Relaxed surfaces of ZrLa4N4 (P-3m1)

Miller indices refer to the conventional cell with roughly a = 3.5 Å, c = 15.5 Å. A slab's termination, or an adsorbate's site, needn't be the most stable one. Unless it was free, the lattice is the bulk crystal's, which may come from another functional.

A (0001) slab (4 La, 4 N and 1 Zr atoms), relaxed in r2SCAN:
9
Lattice="3.5412 0 0 -1.7706 3.0667 0 0 0 27.3769" pbc="T T F"
La 0 2.044 7.837
N 0 0 9.148
La 1.771 1.022 10.813
N 0 2.044 12.516
Zr 0 0 13.688
N 1.771 1.022 14.861
La 0 2.044 16.564
N 0 0 18.229
La 1.771 1.022 19.54

A (10-11) slab (16 La, 16 N and 4 Zr atoms), relaxed in r2SCAN:
36
Lattice="3.5412 0 0 1.7706 15.9302 0 0 0 30.4337" pbc="T T F"
La 3.541 4.328 7.103
N 1.771 3.327 8.117
La 3.541 1.65 9.266
N 1.771 0.096 10.282
La 1.771 4.663 10.472
Zr 1.771 14.82 11.152
N 3.541 3.174 11.292
N 3.541 13.393 11.706
La 1.771 11.657 12.13
La 1.771 1.565 12.342
N 3.541 9.83 12.803
N 1.771 15.561 13.057
La 1.771 8.295 13.219
La 3.541 4.236 13.822
Zr 3.541 14.151 13.846
N 1.771 12.761 14.424
N 1.771 2.86 14.763
La 3.541 10.871 15.144
La 3.541 0.926 15.29
N 1.771 8.938 15.671
N 3.541 14.967 16.01
La 3.541 7.562 16.612
Zr 1.771 13.577 16.588
La 1.771 3.502 17.215
N 3.541 12.166 17.377
N 3.541 1.968 17.631
La 1.771 10.233 18.092
La 1.771 0.141 18.304
N 1.771 14.334 18.728
N 3.541 8.624 19.142
Zr 3.541 12.907 19.282
La 1.771 7.134 19.962
N 1.771 11.702 20.151
La 3.541 10.147 21.168
N 1.771 8.47 22.317
La 3.541 7.469 23.331

A (10-11) slab (24 La, 24 N and 6 Zr atoms), relaxed in r2SCAN:
54
Lattice="3.5412 0 0 1.7706 15.9302 0 0 0 36.4524" pbc="T T F"
La 3.541 4.244 7.042
N 1.771 3.267 8.076
La 3.541 1.605 9.255
N 1.771 0.075 10.302
La 1.771 4.653 10.395
N 3.541 3.171 11.241
Zr 1.771 14.838 11.219
N 3.541 13.424 11.786
La 1.771 11.7 12.163
La 1.771 1.582 12.335
N 3.541 9.914 12.822
N 1.771 15.594 13.128
La 1.771 8.375 13.195
La 3.541 4.269 13.68
Zr 3.541 14.177 13.946
N 1.771 12.803 14.502
N 1.771 2.842 14.643
La 3.541 10.948 15.194
La 3.541 0.946 15.35
N 1.771 9.055 15.645
N 3.541 14.964 16.04
La 3.541 7.606 16.419
Zr 1.771 13.589 16.81
La 1.771 3.669 16.92
N 3.541 12.218 17.523
N 3.541 2.178 17.703
La 1.771 10.33 18.129
La 1.771 0.286 18.323
N 3.541 8.438 18.749
N 1.771 14.329 18.93
La 1.771 6.948 19.533
Zr 3.541 12.958 19.642
La 3.541 3.011 20.034
N 1.771 11.583 20.412
N 1.771 1.561 20.807
La 3.541 9.671 21.102
La 1.771 15.598 21.259
N 1.771 7.774 21.809
N 3.541 13.744 21.95
Zr 1.771 12.369 22.506
La 3.541 6.348 22.772
La 1.771 2.242 23.257
N 3.541 10.953 23.324
N 3.541 0.702 23.63
La 1.771 9.034 24.117
La 3.541 14.847 24.29
N 1.771 13.123 24.667
N 3.541 7.446 25.211
Zr 3.541 11.709 25.234
La 1.771 5.963 26.057
N 1.771 10.541 26.151
La 3.541 9.012 27.197
N 1.771 7.35 28.376
La 3.541 6.372 29.411

A (10-13) slab (16 La, 16 N and 4 Zr atoms), relaxed in r2SCAN with the first 18 atoms held:
36
Lattice="3.5412 0 0 1.7706 18.1386 0 0 0 24.6637" pbc="T T F"
La 1.771 2.465 10.463
N 3.541 0.806 10.673
N 1.771 15.008 10.728
La 3.541 16.956 10.689
Zr 3.541 13.472 11.01
N 1.771 8 11.348
La 3.541 9.988 11.332
N 1.771 11.936 11.293
La 3.541 6.341 11.558
La 3.541 0.91 13.106
La 1.771 15.401 13.332
N 3.541 17.389 13.316
N 3.541 13.452 13.371
Zr 1.771 11.917 13.653
N 3.541 10.381 13.936
N 3.541 6.444 13.991
La 1.771 8.432 13.975
La 1.771 4.785 14.201
La 3.541 3.686 7.394
N 1.771 2.284 7.884
La 3.541 0.21 8.07
N 3.541 16.39 8.252
Zr 1.771 14.987 8.649
La 1.771 11.617 8.703
La 1.771 8.075 8.773
N 3.541 9.639 8.77
N 3.541 13.398 8.769
N 1.771 11.991 15.895
N 1.771 15.75 15.894
La 3.541 17.314 15.891
Zr 3.541 10.402 16.015
La 3.541 13.772 15.96
N 1.771 8.999 16.412
La 3.541 7.041 16.594
N 1.771 4.966 16.78
La 3.541 3.564 17.269

A (10-12) slab (16 La, 16 N and 4 Zr atoms), relaxed in r2SCAN with the first 14 atoms held:
36
Lattice="3.5412 0 0 0 16.7924 0 0 0 27.5306" pbc="T T F"
La 1.771 0.03 11.472
N 0 14.904 11.817
Zr 1.771 13.432 12.338
N 0 11.96 12.858
La 1.771 10.042 13.204
La 0 2.476 13.53
N 0 8.081 13.533
N 1.771 0.87 13.998
La 1.771 6.475 14.001
La 0 15.702 14.327
N 1.771 13.784 14.672
Zr 0 12.312 15.193
N 1.771 10.84 15.713
La 0 8.922 16.059
La 0 4.101 7.209
N 1.771 2.81 7.893
La 0 0.866 8.539
N 1.771 15.844 9.149
Zr 0 14.511 9.781
N 1.771 12.999 10.142
La 1.771 3.535 10.428
La 0 11.217 10.357
N 1.771 9.295 10.72
N 0 1.882 10.882
La 0 7.734 10.893
La 1.771 1.218 16.637
N 1.771 7.069 16.649
N 0 16.449 16.811
La 0 5.416 17.103
La 1.771 14.527 17.174
N 0 12.745 17.388
Zr 1.771 11.232 17.75
N 0 9.9 18.381
La 1.771 8.085 18.991
N 0 6.142 19.637
La 1.771 4.85 20.322

A (11-23) slab (28 La, 28 N and 7 Zr atoms), relaxed in r2SCAN:
63
Lattice="6.1335 0 0 3.0667 16.51 0 0 0 27.2244" pbc="T T F"
La 1.817 2.638 7.863
La 4.881 10.393 7.858
La 4.416 5.342 8.335
N 6.209 4.008 8.529
N 7.916 15.08 8.744
N 3.083 11.211 8.77
La 7.404 12.89 8.994
N 1.214 0.788 9.307
Zr 6.09 15.972 9.256
La 5.143 2.122 9.7
N 3.078 3.761 9.651
La 1.982 9.339 9.676
N 6.073 10.635 9.896
N 5.117 14.408 10.108
La 1.122 5.023 10.449
Zr 3.029 15.454 10.411
La 4.163 12.223 10.837
N 4.005 0.086 10.989
La 5.032 8.683 11.327
La 2.03 1.721 11.469
N 8.232 13.691 11.524
N 6.044 3.226 11.783
N 3.023 9.909 11.818
La 4.088 4.501 12.193
Zr 6.095 14.872 12.154
La 7.192 11.517 12.468
N 4.09 15.98 12.56
La 5.093 1.079 13.1
N 5.122 13.108 13.138
La 2.009 8.082 13.229
N 6.077 9.267 13.477
Zr 3.067 14.231 13.612
N 3.123 2.686 13.748
La 1.057 3.871 13.995
La 4.108 10.874 14.125
N 7.145 15.355 14.086
N 8.177 12.483 14.664
La 2.008 0.435 14.757
La 5.113 7.452 15.032
Zr 6.171 13.591 15.071
N 6.178 2.044 15.407
N 3.156 8.726 15.442
N 4.035 14.772 15.701
La 7.17 10.232 15.755
La 4.168 3.27 15.897
N 5.196 11.867 16.236
La 8.104 16.24 16.388
La 1.945 6.93 16.776
Zr 3.104 13.009 16.813
N 7.15 14.055 17.116
N 3.127 1.318 17.328
La 1.085 2.613 17.549
La 4.058 9.831 17.525
N 6.122 8.192 17.574
N 7.986 11.165 17.918
Zr 6.177 12.491 17.968
La 4.863 15.572 18.23
N 6.117 0.742 18.455
N 4.351 13.382 18.481
N 2.991 7.944 18.696
La 4.784 6.611 18.89
La 4.319 1.56 19.366
La 7.383 9.315 19.362

A (11-22) slab (24 La, 24 N and 6 Zr atoms), relaxed in r2SCAN with the first 20 atoms held:
54
Lattice="6.1335 0 0 0 16.0283 0 0 0 25.7402" pbc="T T F"
N 2.044 14.095 11.013
Zr 0 15.246 11.274
N 4.089 0.369 11.534
La 5.111 9.131 11.704
La 2.044 1.987 11.901
N 3.067 10.422 11.996
N 0 3.65 12.278
La 1.022 12.085 12.373
La 4.089 4.941 12.57
N 5.111 13.703 12.74
Zr 3.067 14.855 13.001
N 1.022 16.006 13.261
La 2.044 8.74 13.431
La 5.111 1.596 13.628
N 0 10.031 13.723
N 3.067 3.259 14.005
La 4.089 11.694 14.1
La 1.022 4.55 14.297
N 2.044 13.312 14.467
Zr 0 14.464 14.727
La 4.837 10.363 7.913
Zr 5.753 15.936 8.21
La 2.062 2.62 8.283
N 4.082 0.981 8.41
La 4.506 5.524 8.552
N 3.006 11.236 8.686
La 1.187 12.823 8.84
N 0.119 4.244 8.854
N 5.09 14.502 9.461
N 0.965 0.74 9.688
Zr 3.14 15.663 9.845
La 2 9.495 9.912
N 6.118 10.935 9.916
N 3.132 4.007 10.027
La 5.121 2.464 10.208
La 1.193 5.292 10.671
La 4.107 12.473 10.662
N 4.187 15.685 15.095
La 2.105 1.217 15.328
La 5.029 8.408 15.356
N 3.077 9.679 15.929
La 1.058 11.313 15.968
N 5.019 12.842 16.01
N 0.084 2.641 16.165
La 4.237 4.064 16.156
Zr 2.865 14.085 16.202
N 1.019 15.357 16.349
N 0.079 9.339 17.093
La 5.231 0.613 17.198
N 3.206 2.334 17.31
La 1.875 8.167 17.401
N 2.451 12.528 17.46
La 4.274 11.346 17.703
La 1.434 3.256 18.133

A (11-22) slab (24 La, 24 N and 6 Zr atoms), relaxed in r2SCAN:
54
Lattice="6.1335 0 0 0 16.0283 0 0 0 25.7197" pbc="T T F"
La 0.618 13.445 7.727
La 3.982 5.358 7.782
N 5.93 4.607 8.186
La 1.794 9.903 8.507
N 5.054 14.544 8.671
N 0.169 11.475 8.935
La 5.47 2.487 9.138
Zr 3.062 15.675 9.112
N 1.235 0.775 9.268
N 3.202 4.21 9.631
La 4.071 12.542 9.595
La 1.134 5.503 9.782
N 2.053 14.152 10.038
La 4.994 9.175 10.415
Zr 0.036 15.399 10.397
N 2.912 10.404 10.548
N 4.182 0.542 10.642
La 2.196 2.206 11.033
N 0.143 3.714 11.261
La 0.983 12.08 11.262
La 4.266 5.011 11.635
N 5.084 13.704 11.76
La 1.926 8.721 12.151
Zr 3.083 14.836 12.191
N 1.033 16.026 12.395
N 6.031 9.933 12.499
La 5.181 1.722 12.755
La 4.019 11.568 12.964
N 3.169 3.357 13.221
N 2.034 13.292 13.325
Zr 6.118 14.483 13.529
La 1.141 4.569 13.568
N 4.117 15.614 13.96
La 4.934 8.279 14.085
La 2.084 1.21 14.457
N 2.924 9.576 14.459
La 0.871 11.084 14.687
N 5.018 12.748 15.078
N 0.155 2.886 15.171
La 4.206 4.115 15.305
Zr 3.031 13.919 15.322
N 1.014 15.167 15.682
La 1.932 7.787 15.937
La 5.13 0.748 16.124
N 5.998 9.08 16.089
N 1.831 12.515 16.451
La 3.731 10.803 16.581
Zr 0.005 13.643 16.608
N 2.898 1.815 16.785
N 4.146 14.775 17.048
La 1.273 3.387 17.212
N 3.271 8.683 17.534
La 5.218 7.932 17.937
La 2.449 15.873 17.992

A (10-10) slab (32 La, 32 N and 8 Zr atoms), relaxed in r2SCAN with the first 30 atoms held:
72
Lattice="7.0824 0 0 0 15.6322 0 0 0 27.907" pbc="T T F"
N 1.771 1.18 11.909
N 5.312 1.18 11.909
La 1.771 5.868 11.909
La 5.312 5.868 11.909
La 1.771 12.793 11.909
La 5.312 12.793 11.909
Zr 0 0 12.931
Zr 3.541 0 12.931
N 0 4.545 12.931
N 3.541 4.545 12.931
N 0 11.087 12.931
N 3.541 11.087 12.931
La 1.771 2.84 13.953
La 5.312 2.84 13.953
La 1.771 9.764 13.953
La 5.312 9.764 13.953
N 1.771 14.452 13.953
N 5.312 14.452 13.953
N 0 1.18 14.976
N 3.541 1.18 14.976
La 0 5.868 14.976
La 3.541 5.868 14.976
La 0 12.793 14.976
La 3.541 12.793 14.976
Zr 1.771 0 15.998
Zr 5.312 0 15.998
N 1.771 4.545 15.998
N 5.312 4.545 15.998
N 1.771 11.087 15.998
N 5.312 11.087 15.998
La 5.312 0.852 7.329
La 1.771 2.271 7.733
N 5.312 14.437 8.212
La 3.559 5.594 8.58
La 7.065 5.594 8.58
La 3.561 12.973 8.723
La 7.062 12.973 8.723
N 0.125 1.146 8.942
N 3.416 1.146 8.942
N 1.771 4.331 9.448
N 5.312 4.603 9.687
N 5.312 11.387 9.728
N 1.771 11.239 9.836
Zr 1.771 0.041 10.138
Zr 5.312 15.539 10.204
La 3.551 9.896 10.529
La 7.073 9.896 10.529
La 3.581 2.904 10.807
La 7.042 2.904 10.807
N 3.566 14.421 10.933
N 7.057 14.421 10.933
N 0.074 14.457 17.015
N 3.467 14.457 17.015
La 3.573 3.048 17.222
La 7.051 3.048 17.222
La 0.01 9.832 17.186
La 3.531 9.832 17.186
N 1.771 1.198 17.827
N 5.312 1.075 17.936
La 5.312 12.782 17.923
La 1.771 12.75 18.293
La 1.771 6.046 18.4
La 5.312 6.087 18.575
Zr 0.176 0.012 18.708
Zr 3.365 0.012 18.708
N 3.558 4.798 18.718
N 7.065 4.798 18.718
N 0.059 11.067 19.369
N 3.483 11.067 19.369
N 1.771 14.731 19.61
La 1.771 9.964 20.467
La 5.312 11.365 20.722

A (11-21) slab (24 La, 24 N and 6 Zr atoms), relaxed in r2SCAN with the first 21 atoms held:
54
Lattice="6.1335 0 0 3.0667 15.7321 0 0 0 26.0632" pbc="T T F"
N 5.111 14.161 11.206
Zr 3.067 15.334 11.339
N 4.089 0.774 11.472
La 2.044 2.423 11.658
N 6.133 4.117 11.85
La 4.089 5.433 11.999
La 2.044 9.303 12.438
N 6.133 10.618 12.587
La 4.089 12.313 12.778
N 8.178 13.961 12.965
Zr 6.133 15.134 13.098
N 1.022 0.575 13.231
La 5.111 2.224 13.418
N 3.067 3.918 13.61
La 1.022 5.233 13.758
La 5.111 9.104 14.197
N 3.067 10.419 14.346
La 7.156 12.113 14.538
N 5.111 13.762 14.725
Zr 3.067 14.935 14.857
N 4.089 0.376 14.99
La 4.464 5.513 7.941
La 2.06 2.653 7.996
Zr 8.822 15.681 8.223
N 4.084 1.04 8.303
N 6.245 4.349 8.395
La 7.887 10.022 8.546
N 6.064 11.023 9.215
La 4.254 12.622 9.176
N 0.966 0.94 9.602
N 3.121 4.223 9.584
N 8.154 14.389 9.618
La 5.127 2.706 9.934
Zr 6.205 15.585 9.871
La 1.184 5.629 10.046
N 3.047 10.906 10.453
La 5.031 9.409 10.585
La 7.171 12.489 11.021
La 2.092 2.051 15.148
La 4.256 5.006 15.689
N 6.196 3.521 15.815
La 1.984 8.926 16.169
N 8.094 13.465 16.305
N 0.998 0.28 16.371
La 4.114 11.945 16.431
Zr 5.916 14.729 16.355
N 6.17 10.313 16.551
N 3.194 3.403 16.982
La 5.208 1.661 17.055
La 1.416 4.421 17.702
N 3.168 10.074 17.748
N 5.515 13.3 17.782
La 5.006 9.039 18.209
La 7.34 12.184 18.16

A (01-11) slab (16 La, 16 N and 4 Zr atoms), relaxed in r2SCAN with the first 13 atoms held:
36
Lattice="3.5412 0 0 -1.7706 15.9302 0 0 0 27.2211" pbc="T T F"
La 1.771 6.743 11.706
N 0 12.061 11.704
N 1.771 15.559 12.06
N 1.771 2.142 12.608
N 0 5.641 12.964
La 1.771 10.959 12.962
La 0 14.128 13.382
Zr 0 1.181 13.839
La 1.771 4.164 14.295
La 0 7.333 14.715
N 1.771 12.651 14.714
N 1.771 0.219 15.069
N 0 2.733 15.618
La 1.771 2.956 8.088
Zr 0 0.114 8.412
La 0 5.867 8.53
N 1.771 11.304 9.121
N 0 15.15 9.137
La 0 10.096 9.617
N 0 1.623 9.733
N 1.771 4.912 9.857
La 1.771 13.284 10.248
Zr 1.771 0.621 11.071
La 0 3.62 11.244
N 1.771 6.241 15.828
La 0 11.627 16.091
Zr 1.771 1.85 16.547
La 1.771 14.797 16.478
La 0 4.734 17.674
N 0 0.727 17.997
N 0 13.314 17.978
La 1.771 8.079 18.134
N 1.771 3.187 18.289
N 0 6.879 18.61
La 1.771 12.895 19.339
La 1.771 1.262 19.494
